Relaxed structures: Pnma YAlO3(100) on P3221 SiO2(10-10)

2 cells of YAlO3(100) on 3 of SiO2(10-10), with [001] along [0001]; the film is strained by +4.2% and −0.7% in the plane and −1.0% along its normal. The learned potential PET-MAD placed the film on the substrate, for up to three pairs of terminations. DFT then relaxed up to 6 Å on each side of the interface, with the rest of the substrate held and the rest of the film rigid, and the same atoms of each slab alone.

The interface (28 Al, 174 O, 45 Si and 28 Y atoms), relaxed in r2SCAN+rVV10:
275
Lattice="0 5.3827 0 -14.622 0 0 0 0 53.76" pbc="T T F"
O -10.149 4.505 7.062
O -5.275 4.505 7.062
O -0.401 4.505 7.062
Si -9.779 3.753 8.313
Si -4.905 3.753 8.313
Si -0.031 3.753 8.313
O -10.487 2.419 8.855
O -5.613 2.419 8.855
O -0.739 2.419 8.855
O -13.547 4.196 9.409
O -8.673 4.196 9.409
O -3.799 4.196 9.409
O -12.494 1.178 9.999
O -7.62 1.178 9.999
O -2.746 1.178 9.999
Si -11.027 1.794 10.245
Si -6.153 1.794 10.245
Si -1.279 1.794 10.245
Si -13.462 5.38 10.521
Si -8.588 5.38 10.521
Si -3.714 5.38 10.521
O -10.067 0.599 10.752
O -5.193 0.599 10.752
O -0.319 0.599 10.752
O -11.06 2.972 11.348
O -6.186 2.972 11.348
O -1.312 2.972 11.348
O -12.926 4.76 11.904
O -8.052 4.76 11.904
O -3.178 4.76 11.904
Si -12.003 3.579 12.508
Si -7.129 3.579 12.508
Si -2.255 3.579 12.508
O -12.946 2.396 13.072
O -8.072 2.396 13.072
O -3.198 2.396 13.072
O -11.078 4.193 13.673
O -6.204 4.193 13.673
O -1.33 4.193 13.673
O -10.093 1.19 14.241
O -5.219 1.19 14.241
O -0.345 1.19 14.241
Si -13.49 1.794 14.467
Si -8.616 1.794 14.467
Si -3.742 1.794 14.467
Si -11.053 0 14.767
Si -6.179 0 14.767
Si -1.305 0 14.767
O -12.53 0.604 14.993
O -7.656 0.604 14.993
O -2.782 0.604 14.993
O -13.515 2.984 15.561
O -8.641 2.984 15.561
O -3.767 2.984 15.561
O -10.51 4.779 16.159
O -5.636 4.779 16.159
O -0.762 4.779 16.159
Si -14.449 3.588 16.727
Si -9.575 3.588 16.727
Si -4.701 3.588 16.727
O -10.51 2.398 17.296
O -5.636 2.398 17.296
O -0.762 2.398 17.296
O -13.515 4.193 17.894
O -8.641 4.193 17.894
O -3.767 4.193 17.894
O -12.53 1.19 18.462
O -7.656 1.19 18.462
O -2.782 1.19 18.462
Si -11.053 1.794 18.688
Si -6.179 1.794 18.688
Si -1.305 1.794 18.688
Si -13.49 0 18.988
Si -8.616 0 18.988
Si -3.742 0 18.988
O -10.093 0.604 19.214
O -5.219 0.604 19.214
O -0.345 0.604 19.214
O -11.078 2.984 19.782
O -6.204 2.984 19.782
O -1.33 2.984 19.782
O -12.947 4.779 20.38
O -8.073 4.779 20.38
O -3.199 4.779 20.38
Si -12.012 3.588 20.948
Si -7.138 3.588 20.948
Si -2.264 3.588 20.948
O -12.947 2.398 21.517
O -8.073 2.398 21.517
O -3.199 2.398 21.517
O -11.078 4.193 22.115
O -6.204 4.193 22.115
O -1.33 4.193 22.115
O -10.093 1.19 22.683
O -5.219 1.19 22.683
O -0.345 1.19 22.683
Si -13.49 1.794 22.909
Si -8.616 1.794 22.909
Si -3.742 1.794 22.909
Si -11.039 0.006 23.192
Si -1.312 0.013 23.175
Si -6.146 5.366 23.24
O -12.525 0.596 23.413
O -7.626 0.612 23.444
O -2.793 0.586 23.414
O -3.759 2.964 23.993
O -13.538 2.894 24.139
O -8.77 2.891 24.074
O -0.665 4.837 24.51
O -10.425 4.837 24.554
O -5.533 4.759 24.627
Si -4.613 3.55 25.226
Si -9.607 3.634 25.232
Si -14.296 3.828 25.23
O -5.551 2.428 25.904
O -10.824 2.894 26.049
O -13.281 4.721 26.15
O -2.005 0.809 26.346
O -0.635 3.05 26.259
O -3.455 3.953 26.291
O -8.474 3.939 26.36
O -9.517 0.826 26.573
O -7.053 0.674 27.064
Si -10.531 1.853 27.239
Si -1.223 1.92 27.222
Si -2.971 5.196 27.186
Si -5.71 1.542 27.264
Si -8.428 5.26 27.295
O -4.35 0.633 27.446
Si -13.259 0.152 27.534
O -11.898 1.049 27.692
O -14.479 1.2 27.811
O -2.122 2.275 28.495
O -5.667 2.368 28.618
O -2.269 4.927 28.644
O -9.974 2.325 28.661
O -8.984 5.006 28.822
O -13.335 4.696 28.88
O -6.063 5.122 29.267
Y -4.175 0.73 29.839
Al -2.192 3.455 29.943
Al -9.419 3.472 30.015
Al -5.9 3.515 30.016
Y -11.126 0.71 30.092
Y -0.497 0.862 30.209
O -7.681 3.024 30.239
O -0.347 3.083 30.16
Al -13.206 3.521 30.217
O -4.012 3.821 30.201
O -11.313 3.901 30.25
Y -7.533 0.798 30.349
O -12.872 1.815 30.872
O -2.492 1.88 31.075
O -5.535 1.88 31.207
O -9.804 2.022 31.25
O -1.871 4.694 31.442
O -9.215 4.77 31.466
O -13.443 4.625 31.619
O -6.1 4.574 31.725
Y -4.046 3.436 32.404
O -0.347 1.256 32.503
Y -11.25 3.512 32.513
Al -2.195 0.799 32.628
O -11.332 0.401 32.684
Al -13.183 0.791 32.651
Al -9.46 0.829 32.697
Al -5.822 0.773 32.733
O -7.657 1.221 32.66
O -3.989 0.334 32.79
Y -7.655 3.485 32.807
Y -0.426 3.524 32.828
O -12.832 2.377 33.681
O -2.483 2.365 33.725
O -9.837 2.326 33.806
O -5.502 2.35 33.782
O -9.228 5.009 34.147
O -1.829 5.036 34.146
O -13.441 5.08 34.196
O -6.138 5.07 34.253
Y -11.324 0.83 35.036
Y -4.013 0.83 35.036
O -7.666 3.026 35.165
O -0.355 3.026 35.165
Al -13.15 3.484 35.277
Al -9.494 3.484 35.276
Al -5.839 3.484 35.277
Al -2.183 3.484 35.276
O -11.322 3.942 35.386
O -4.011 3.942 35.386
Y -7.665 0.757 35.513
Y -0.354 0.757 35.513
O -12.825 1.915 36.372
O -9.818 1.918 36.369
O -5.514 1.915 36.372
O -2.507 1.918 36.369
O -13.475 4.609 36.807
O -9.17 4.607 36.808
O -6.164 4.609 36.807
O -1.859 4.607 36.808
Y -11.32 3.446 37.667
Y -4.01 3.446 37.667
O -7.666 1.25 37.793
O -0.355 1.25 37.793
Al -13.15 0.792 37.903
Al -9.494 0.791 37.903
Al -5.839 0.792 37.903
Al -2.183 0.791 37.903
O -11.321 0.334 38.013
O -4.01 0.334 38.013
Y -7.669 3.523 38.142
Y -0.358 3.523 38.142
O -12.824 2.357 39.001
O -9.819 2.361 38.999
O -5.513 2.357 39.001
O -2.508 2.361 38.999
O -13.475 5.052 39.436
O -9.17 5.051 39.436
O -6.164 5.052 39.436
O -1.859 5.051 39.436
Y -11.324 0.83 40.293
Y -4.013 0.83 40.293
O -7.666 3.026 40.422
O -0.355 3.026 40.422
Al -13.15 3.484 40.533
Al -9.494 3.484 40.533
Al -5.839 3.484 40.533
Al -2.183 3.484 40.533
O -11.322 3.942 40.642
O -4.011 3.942 40.642
Y -7.665 0.757 40.769
Y -0.354 0.757 40.769
O -12.825 1.915 41.628
O -9.818 1.918 41.626
O -5.514 1.915 41.628
O -2.507 1.918 41.626
O -13.476 4.626 42.062
O -9.168 4.627 42.062
O -6.165 4.626 42.062
O -1.858 4.627 42.062
Y -11.322 3.465 42.898
Y -4.011 3.465 42.898
O -7.667 1.229 43.13
O -0.356 1.229 43.13
Al -13.127 0.791 43.184
Al -9.516 0.791 43.182
Al -5.817 0.791 43.184
Al -2.205 0.791 43.182
O -11.322 0.329 43.287
O -4.011 0.329 43.287
Y -7.667 3.592 43.443
Y -0.356 3.592 43.443
O -12.837 2.382 44.176
O -9.806 2.381 44.176
O -5.526 2.382 44.176
O -2.495 2.381 44.176
O -13.435 5.01 44.769
O -9.209 5.009 44.77
O -6.124 5.01 44.769
O -1.898 5.009 44.77
Y -11.321 0.758 45.671
Y -4.01 0.758 45.671
O -7.667 3.211 45.746
O -0.356 3.211 45.746
Al -13.05 3.308 45.73
Al -9.593 3.308 45.731
Al -5.739 3.308 45.73
Al -2.282 3.308 45.731
Y -7.667 0.975 45.947
Y -0.356 0.975 45.947
O -11.322 3.921 46.014
O -4.011 3.921 46.014
O -13.026 1.748 46.695
O -9.617 1.749 46.698
O -5.715 1.748 46.695
O -2.306 1.749 46.698

The strained slab of Pnma YAlO3(100) alone (28 Al, 84 O and 28 Y atoms), relaxed in r2SCAN+rVV10:
140
Lattice="0 5.3827 0 -14.622 0 0 0 0 30.72" pbc="T T F"
O -13.28 5.218 6.584
O -9.374 5.218 6.584
O -5.969 5.218 6.584
O -2.063 5.218 6.584
Y -11.327 0.616 7.323
Y -4.016 0.617 7.321
O -7.671 3.057 7.254
O -0.36 3.057 7.254
Al -13.258 3.668 7.542
Al -9.395 3.667 7.543
Al -5.947 3.668 7.542
Al -2.084 3.668 7.543
O -11.327 3.762 7.525
O -4.016 3.762 7.524
Y -7.672 0.838 7.586
Y -0.36 0.838 7.586
O -12.874 1.968 8.485
O -9.78 1.968 8.484
O -5.562 1.968 8.485
O -2.469 1.968 8.484
O -13.466 4.59 9.099
O -9.189 4.59 9.099
O -6.154 4.59 9.099
O -1.878 4.59 9.099
Y -11.327 3.389 9.819
Y -4.016 3.389 9.819
O -7.671 1.258 9.976
O -0.36 1.258 9.976
O -11.327 0.368 10.108
O -4.016 0.367 10.109
Al -13.178 0.8 10.083
Al -9.475 0.8 10.084
Al -5.867 0.8 10.083
Al -2.164 0.8 10.084
Y -7.671 3.501 10.37
Y -0.361 3.501 10.37
O -12.832 2.35 11.185
O -9.822 2.351 11.184
O -5.521 2.35 11.185
O -2.511 2.351 11.184
O -13.463 5.067 11.65
O -9.189 5.067 11.651
O -6.153 5.067 11.65
O -1.878 5.067 11.651
Y -11.329 0.833 12.486
Y -4.018 0.833 12.486
O -7.671 3.029 12.614
O -0.36 3.029 12.614
Al -13.154 3.487 12.726
Al -9.499 3.487 12.726
Al -5.843 3.487 12.726
Al -2.188 3.487 12.726
O -11.327 3.944 12.835
O -4.016 3.944 12.835
Y -7.67 0.759 12.962
Y -0.358 0.759 12.962
O -12.83 1.918 13.821
O -9.823 1.92 13.819
O -5.519 1.918 13.821
O -2.512 1.92 13.819
O -13.479 4.612 14.257
O -9.174 4.61 14.257
O -6.168 4.612 14.257
O -1.863 4.61 14.257
Y -11.325 3.448 15.116
Y -4.014 3.448 15.116
O -7.671 1.252 15.243
O -0.36 1.252 15.243
Al -13.154 0.795 15.352
Al -9.499 0.794 15.352
Al -5.843 0.795 15.352
Al -2.188 0.794 15.352
O -11.326 0.337 15.462
O -4.015 0.337 15.462
Y -7.673 3.525 15.591
Y -0.362 3.525 15.591
O -9.824 2.364 16.448
O -2.513 2.364 16.448
O -12.829 2.36 16.451
O -5.518 2.36 16.451
O -13.479 5.055 16.885
O -9.174 5.053 16.885
O -6.168 5.055 16.885
O -1.863 5.053 16.885
Y -11.329 0.833 17.742
Y -4.018 0.833 17.742
O -7.671 3.029 17.871
O -0.36 3.029 17.871
Al -13.154 3.487 17.983
Al -9.499 3.487 17.982
Al -5.843 3.487 17.983
Al -2.188 3.487 17.982
O -11.327 3.944 18.091
O -4.016 3.944 18.091
Y -7.67 0.759 18.218
Y -0.358 0.759 18.218
O -12.83 1.918 19.078
O -9.823 1.92 19.075
O -5.519 1.918 19.078
O -2.512 1.92 19.075
O -13.48 4.629 19.512
O -9.173 4.629 19.512
O -6.169 4.629 19.512
O -1.862 4.629 19.512
Y -11.327 3.467 20.348
Y -4.016 3.467 20.348
Al -13.132 0.794 20.633
Al -9.521 0.793 20.631
Al -5.821 0.794 20.633
Al -2.21 0.793 20.631
O -7.671 1.232 20.579
O -0.36 1.232 20.579
O -11.326 0.332 20.736
O -4.015 0.332 20.736
Y -7.671 3.595 20.892
Y -0.36 3.595 20.892
O -12.842 2.385 21.625
O -9.811 2.384 21.625
O -5.531 2.385 21.625
O -2.5 2.384 21.625
O -13.44 5.013 22.218
O -9.214 5.011 22.22
O -6.129 5.013 22.218
O -1.903 5.011 22.22
Y -11.326 0.761 23.12
Y -4.015 0.761 23.12
O -7.671 3.213 23.196
O -0.36 3.213 23.196
Al -13.054 3.31 23.18
Al -9.598 3.31 23.18
Al -5.743 3.31 23.18
Al -2.287 3.31 23.18
Y -7.671 0.977 23.397
Y -0.36 0.977 23.397
O -11.326 3.924 23.463
O -4.015 3.924 23.463
O -13.03 1.75 24.145
O -9.622 1.751 24.147
O -5.719 1.75 24.145
O -2.311 1.751 24.147

The interface (28 Al, 174 O, 45 Si and 28 Y atoms), relaxed in r2SCAN+rVV10:
275
Lattice="0 5.3827 0 -14.622 0 0 0 0 53.76" pbc="T T F"
O -13.638 3.945 7.359
O -8.764 3.945 7.359
O -3.89 3.945 7.359
O -11.87 0.761 7.597
O -6.996 0.761 7.597
O -2.122 0.761 7.597
Si -13.154 5.165 8.148
Si -8.28 5.165 8.148
Si -3.406 5.165 8.148
Si -10.784 1.584 8.366
Si -5.91 1.584 8.366
Si -1.036 1.584 8.366
O -14.216 1.032 8.454
O -9.342 1.032 8.454
O -4.468 1.032 8.454
O -11.064 2.802 9.31
O -6.19 2.802 9.31
O -1.316 2.802 9.31
O -12.652 4.863 9.712
O -7.778 4.863 9.712
O -2.904 4.863 9.712
Si -11.986 3.586 10.408
Si -7.112 3.586 10.408
Si -2.238 3.586 10.408
O -12.996 2.469 10.982
O -8.122 2.469 10.982
O -3.248 2.469 10.982
O -11.05 4.16 11.594
O -6.176 4.16 11.594
O -1.302 4.16 11.594
O -10.09 1.18 12.117
O -5.216 1.18 12.117
O -0.342 1.18 12.117
Si -13.493 1.802 12.362
Si -8.619 1.802 12.362
Si -3.745 1.802 12.362
Si -11.053 0 12.663
Si -6.179 0 12.663
Si -1.305 0 12.663
O -12.53 0.604 12.889
O -7.656 0.604 12.889
O -2.782 0.604 12.889
O -13.515 2.984 13.457
O -8.641 2.984 13.457
O -3.767 2.984 13.457
O -10.51 4.779 14.055
O -5.636 4.779 14.055
O -0.762 4.779 14.055
Si -14.449 3.588 14.623
Si -9.575 3.588 14.623
Si -4.701 3.588 14.623
O -10.51 2.398 15.191
O -5.636 2.398 15.191
O -0.762 2.398 15.191
O -13.515 4.193 15.789
O -8.641 4.193 15.789
O -3.767 4.193 15.789
O -12.53 1.19 16.358
O -7.656 1.19 16.358
O -2.782 1.19 16.358
Si -11.053 1.794 16.584
Si -6.179 1.794 16.584
Si -1.305 1.794 16.584
Si -13.49 0 16.884
Si -8.616 0 16.884
Si -3.742 0 16.884
O -10.093 0.604 17.11
O -5.219 0.604 17.11
O -0.345 0.604 17.11
O -11.078 2.984 17.678
O -6.204 2.984 17.678
O -1.33 2.984 17.678
O -12.947 4.779 18.276
O -8.073 4.779 18.276
O -3.199 4.779 18.276
Si -12.012 3.588 18.844
Si -7.138 3.588 18.844
Si -2.264 3.588 18.844
O -12.947 2.398 19.412
O -8.073 2.398 19.412
O -3.199 2.398 19.412
O -11.078 4.193 20.011
O -6.204 4.193 20.011
O -1.33 4.193 20.011
O -10.093 1.19 20.579
O -5.219 1.19 20.579
O -0.345 1.19 20.579
Si -13.49 1.794 20.805
Si -8.616 1.794 20.805
Si -3.742 1.794 20.805
Si -11.053 0 21.105
Si -6.179 0 21.105
Si -1.305 0 21.105
O -12.53 0.604 21.331
O -7.656 0.604 21.331
O -2.782 0.604 21.331
O -13.515 2.984 21.899
O -8.641 2.984 21.899
O -3.767 2.984 21.899
O -5.643 4.744 22.491
O -10.556 4.775 22.496
O -0.741 4.791 22.501
Si -9.595 3.604 23.031
Si -4.673 3.6 23.111
Si -14.361 3.657 23.078
O -10.504 2.376 23.577
O -5.547 2.437 23.839
O -0.602 2.481 23.759
O -13.282 4.298 24.092
O -8.645 4.318 24.112
O -3.759 4.275 24.256
O -2.618 1.188 24.749
O -7.376 1.02 25.069
O -12.39 1.207 25.142
Si -1.132 1.712 25.063
Si -10.956 1.952 25.07
Si -5.997 1.833 25.28
Si -8.585 5.376 25.32
Si -3.534 0.018 25.395
Si -13.339 5.282 25.372
O -0.224 0.444 25.48
O -9.903 0.867 25.633
O -4.912 0.76 25.834
O -10.902 3.355 25.888
O -1.09 2.703 26.319
O -6.238 3.062 26.338
O -2.751 4.733 26.639
O -13.002 4.439 26.716
O -8.48 4.477 26.65
Si -11.633 3.743 27.305
Si -1.941 3.533 27.411
Si -7.375 3.556 27.404
O -7.97 2.27 28.2
O -11.34 2.399 28.188
O -2.897 2.505 28.245
O -0.81 4.262 28.364
O -11.283 4.859 28.493
O -7.113 4.603 28.654
O -4.128 4.912 28.942
Y -9.352 0.662 29.18
Y -2.32 0.57 29.42
O -5.711 2.716 29.816
O -13.15 3.031 29.802
Al -3.929 3.327 29.831
Al -11.253 3.36 29.819
Al -7.51 3.199 29.897
O -9.387 3.808 29.939
Y -5.704 0.499 30.013
Y -12.968 0.803 29.954
Al -0.339 3.402 29.959
O -2.133 3.794 30.325
O -0.521 1.628 30.505
O -10.915 1.68 30.699
O -7.977 1.604 30.779
O -3.635 1.67 30.842
O -11.549 4.484 31.28
O -14.516 4.581 31.267
O -7.285 4.362 31.35
O -4.307 4.406 31.459
O -13.059 1.162 32.195
Y -9.407 3.341 32.166
Al -0.284 0.689 32.311
O -5.801 1.05 32.324
Al -11.226 0.65 32.356
Al -7.615 0.597 32.38
Al -3.965 0.638 32.399
Y -2.244 3.442 32.394
O -2.099 0.289 32.541
O -9.434 0.177 32.556
Y -5.788 3.291 32.638
Y -13.076 3.428 32.613
O -10.942 2.222 33.439
O -0.574 2.254 33.4
O -7.935 2.195 33.469
O -3.676 2.179 33.528
O -14.589 4.919 33.904
O -11.604 4.907 33.906
O -7.291 4.886 33.942
O -4.199 4.898 33.966
Y -9.432 0.676 34.778
Y -2.121 0.676 34.778
O -13.085 2.872 34.907
O -5.774 2.872 34.907
Al -11.258 3.33 35.019
Al -7.603 3.33 35.019
Al -3.947 3.33 35.019
Al -0.292 3.33 35.019
O -9.43 3.788 35.128
O -2.119 3.788 35.128
Y -13.084 0.603 35.255
Y -5.773 0.603 35.255
O -10.933 1.761 36.114
O -7.926 1.764 36.112
O -3.622 1.761 36.114
O -0.615 1.764 36.112
O -14.589 4.453 36.55
O -11.583 4.455 36.55
O -7.278 4.453 36.55
O -4.272 4.455 36.55
Y -9.429 3.292 37.409
Y -2.118 3.292 37.409
O -13.086 1.096 37.536
O -5.775 1.096 37.536
Al -11.258 0.638 37.645
Al -7.602 0.638 37.645
Al -3.947 0.638 37.645
Al -0.291 0.638 37.645
O -9.429 0.18 37.755
O -2.118 0.18 37.755
Y -13.088 3.369 37.884
Y -5.777 3.369 37.884
O -10.932 2.204 38.744
O -7.927 2.207 38.741
O -3.621 2.204 38.744
O -0.616 2.207 38.741
O -14.589 4.897 39.178
O -11.583 4.899 39.178
O -7.278 4.897 39.178
O -4.272 4.899 39.178
Y -9.432 0.676 40.035
Y -2.121 0.676 40.035
O -13.085 2.872 40.164
O -5.774 2.872 40.164
Al -11.258 3.33 40.276
Al -7.603 3.33 40.275
Al -3.947 3.33 40.276
Al -0.292 3.33 40.275
O -9.43 3.788 40.385
O -2.119 3.788 40.385
Y -13.084 0.603 40.511
Y -5.773 0.603 40.511
O -10.933 1.761 41.371
O -7.926 1.764 41.368
O -3.622 1.761 41.371
O -0.615 1.764 41.368
O -14.588 4.473 41.805
O -11.584 4.473 41.805
O -7.277 4.473 41.805
O -4.273 4.473 41.805
Y -9.43 3.311 42.641
Y -2.119 3.311 42.641
Al -11.236 0.637 42.926
Al -7.624 0.637 42.924
Al -3.925 0.637 42.926
Al -0.313 0.637 42.924
O -13.086 1.075 42.872
O -5.775 1.075 42.872
O -9.43 0.175 43.029
O -2.119 0.175 43.029
Y -13.086 3.438 43.185
Y -5.775 3.438 43.185
O -10.945 2.228 43.918
O -7.915 2.227 43.918
O -3.634 2.228 43.918
O -0.604 2.227 43.918
O -11.544 4.856 44.511
O -7.318 4.855 44.513
O -4.233 4.856 44.511
O -0.007 4.855 44.513
Y -9.43 0.604 45.413
Y -2.119 0.604 45.413
O -13.086 3.057 45.489
O -5.775 3.057 45.489
Al -11.158 3.154 45.473
Al -7.702 3.154 45.473
Al -3.847 3.154 45.473
Al -0.391 3.154 45.473
Y -13.086 0.821 45.69
Y -5.775 0.821 45.69
O -9.43 3.768 45.756
O -2.119 3.768 45.756
O -11.134 1.594 46.438
O -7.726 1.595 46.44
O -3.823 1.594 46.438
O -0.415 1.595 46.44
